Relaxed structures: F-43m CdSe(110) on P42/mnm MnO2(110)

2 cells of CdSe(110) on 3 of MnO2(110), with [001] along [1-10]; the film is strained by +1.4% and −0.6% in the plane and −0.5% along its normal. The learned potential PET-MAD placed the film on the substrate, for up to three pairs of terminations. DFT then relaxed up to 6 Å on each side of the interface, with the rest of the substrate held and the rest of the film rigid, and the same atoms of each slab alone.

The interface (22 Cd, 42 Mn, 84 O and 22 Se atoms), relaxed in r2SCAN+rVV10:
170
Lattice="0 6.1953 0 -8.5874 0 0 0 0 57.6" pbc="T T F"
O -7.159 0.004 6.683
O -4.296 0.004 6.683
O -1.434 0.004 6.683
O -5.725 1.947 7.788
O -2.862 1.947 7.788
O 0 1.947 7.788
O -5.726 4.243 7.78
O -2.864 4.243 7.78
O -0.001 4.243 7.78
Mn -5.727 6.193 7.76
Mn -2.864 6.193 7.76
Mn -0.002 6.193 7.76
Mn -7.157 3.096 8.079
Mn -4.294 3.096 8.079
Mn -1.432 3.096 8.079
O -7.156 6.192 9.127
O -4.294 6.192 9.127
O -1.431 6.192 9.127
O -7.156 3.098 9.876
O -4.294 3.098 9.876
O -1.431 3.098 9.876
Mn -7.157 6.194 11.001
Mn -4.294 6.194 11.001
Mn -1.432 6.194 11.001
O -5.726 1.22 11.056
O -2.863 1.22 11.056
O -0.001 1.22 11.056
Mn -5.725 3.097 11.116
Mn -2.863 3.097 11.116
Mn 0 3.097 11.116
O -5.725 4.974 11.059
O -2.863 4.974 11.059
O 0 4.974 11.059
O -7.156 3.098 12.279
O -4.294 3.098 12.279
O -1.431 3.098 12.279
O -7.156 0 12.953
O -4.294 0 12.953
O -1.431 0 12.953
Mn -5.725 0 14.165
Mn -2.862 0 14.165
Mn 0 0 14.165
O -5.725 1.886 14.165
O -2.862 1.886 14.165
O 0 1.886 14.165
Mn -7.156 3.098 14.165
Mn -4.294 3.098 14.165
Mn -1.431 3.098 14.165
O -5.725 4.309 14.165
O -2.862 4.309 14.165
O 0 4.309 14.165
O -7.156 0 15.377
O -4.294 0 15.377
O -1.431 0 15.377
O -7.156 3.098 16.051
O -4.294 3.098 16.051
O -1.431 3.098 16.051
Mn -7.156 0 17.263
Mn -4.294 0 17.263
Mn -1.431 0 17.263
O -5.725 1.212 17.263
O -2.862 1.212 17.263
O 0 1.212 17.263
Mn -5.725 3.098 17.263
Mn -2.862 3.098 17.263
Mn 0 3.098 17.263
O -5.725 4.984 17.263
O -2.862 4.984 17.263
O 0 4.984 17.263
O -7.156 3.098 18.474
O -4.294 3.098 18.474
O -1.431 3.098 18.474
O -7.156 0 19.148
O -4.294 0 19.148
O -1.431 0 19.148
Mn -5.725 0 20.36
Mn -2.862 0 20.36
Mn 0 0 20.36
O -5.725 1.886 20.36
O -2.862 1.886 20.36
O 0 1.886 20.36
Mn -7.156 3.098 20.36
Mn -4.294 3.098 20.36
Mn -1.431 3.098 20.36
O -5.725 4.309 20.36
O -2.862 4.309 20.36
O 0 4.309 20.36
O -7.156 0 21.572
O -4.294 0 21.572
O -1.431 0 21.572
O -7.156 3.098 22.246
O -4.294 3.098 22.246
O -1.431 3.098 22.246
Mn -5.697 3.098 23.426
Mn -0.028 3.098 23.427
O -5.724 1.214 23.468
O -2.863 1.215 23.475
O -0.001 1.214 23.468
Mn -2.862 3.098 23.484
O -5.723 4.98 23.455
O -2.863 4.98 23.465
O -0.002 4.98 23.455
Mn -7.156 6.192 23.476
Mn -4.293 6.194 23.48
Mn -1.432 6.194 23.48
O -7.156 3.11 24.619
O -4.289 3.103 24.694
O -1.437 3.103 24.694
O -4.297 6.174 25.342
O -1.428 6.175 25.342
O -7.157 6.175 25.351
Mn -7.157 3.113 26.368
O -8.546 1.895 26.581
O -5.767 1.895 26.58
Mn -4.317 3.095 26.612
Mn -1.409 3.095 26.612
O -8.55 4.293 26.628
O -5.763 4.293 26.628
Mn -5.722 6.193 26.599
Mn -2.863 6.156 26.578
Mn -0.004 6.192 26.6
O -2.863 1.892 26.723
O -2.863 4.27 26.723
O -7.157 0.011 27.79
O -4.28 6.186 27.777
O -1.447 6.185 27.778
Se -4.843 2.884 29.221
Se -0.889 2.884 29.221
Cd -2.865 1.084 29.364
Cd -7.16 1.543 29.37
Cd -5.023 4.506 31.284
Cd -0.733 4.505 31.285
Se -7.171 6.032 31.392
Se -2.878 5.963 31.588
Cd -7.171 1.366 33.545
Se -5.058 2.953 33.484
Se -0.698 2.953 33.485
Cd -2.878 1.482 33.605
Cd -5.026 4.467 35.667
Cd -0.732 4.467 35.667
Se -7.173 6.016 35.667
Se -2.879 6.016 35.667
Cd -7.173 1.369 37.817
Cd -2.879 1.369 37.817
Se -5.026 2.918 37.817
Se -0.732 2.918 37.817
Cd -5.026 4.467 39.966
Cd -0.732 4.467 39.966
Se -7.173 6.016 39.966
Se -2.879 6.016 39.966
Cd -7.173 1.369 42.116
Cd -2.879 1.369 42.116
Se -5.026 2.918 42.116
Se -0.732 2.918 42.116
Cd -5.026 4.467 44.265
Cd -0.732 4.467 44.265
Se -7.173 6.016 44.265
Se -2.879 6.016 44.265
Cd -7.168 1.409 46.357
Cd -2.874 1.409 46.357
Se -5.022 2.964 46.447
Se -0.728 2.964 46.447
Se -7.169 6.031 48.504
Se -2.876 6.031 48.504
Cd -5.021 4.482 48.675
Cd -0.727 4.482 48.675
Cd -7.168 1.847 50.143
Cd -2.874 1.847 50.143
Se -5.02 3.078 50.882
Se -0.726 3.078 50.882

The strained slab of F-43m CdSe(110) alone (22 Cd and 22 Se atoms), relaxed in r2SCAN+rVV10:
44
Lattice="0 6.1953 0 -8.5874 0 0 0 0 35.84" pbc="T T F"
Se -5.022 3.059 7.006
Se -0.728 3.059 7.006
Cd -7.17 1.833 7.744
Cd -2.876 1.833 7.744
Cd -5.023 4.473 9.21
Cd -0.729 4.473 9.21
Se -7.171 6.023 9.384
Se -2.877 6.023 9.384
Se -5.024 2.954 11.436
Se -0.73 2.954 11.436
Cd -7.17 1.401 11.529
Cd -2.876 1.401 11.529
Cd -5.028 4.456 13.62
Cd -0.734 4.456 13.62
Se -7.174 6.005 13.62
Se -2.881 6.005 13.62
Cd -7.174 1.358 15.769
Cd -2.881 1.358 15.769
Se -5.028 2.907 15.769
Se -0.734 2.907 15.769
Cd -5.028 4.456 17.919
Cd -0.734 4.456 17.919
Se -7.174 6.005 17.919
Se -2.881 6.005 17.919
Cd -7.174 1.358 20.068
Cd -2.881 1.358 20.068
Se -5.028 2.907 20.068
Se -0.734 2.907 20.068
Cd -5.028 4.456 22.218
Cd -0.734 4.456 22.218
Se -7.174 6.005 22.218
Se -2.881 6.005 22.218
Cd -7.17 1.398 24.31
Cd -2.876 1.398 24.31
Se -5.024 2.953 24.4
Se -0.73 2.953 24.4
Se -7.171 6.019 26.456
Se -2.877 6.019 26.456
Cd -5.022 4.471 26.628
Cd -0.729 4.471 26.628
Cd -7.169 1.835 28.096
Cd -2.876 1.835 28.096
Se -5.022 3.066 28.834
Se -0.728 3.066 28.834
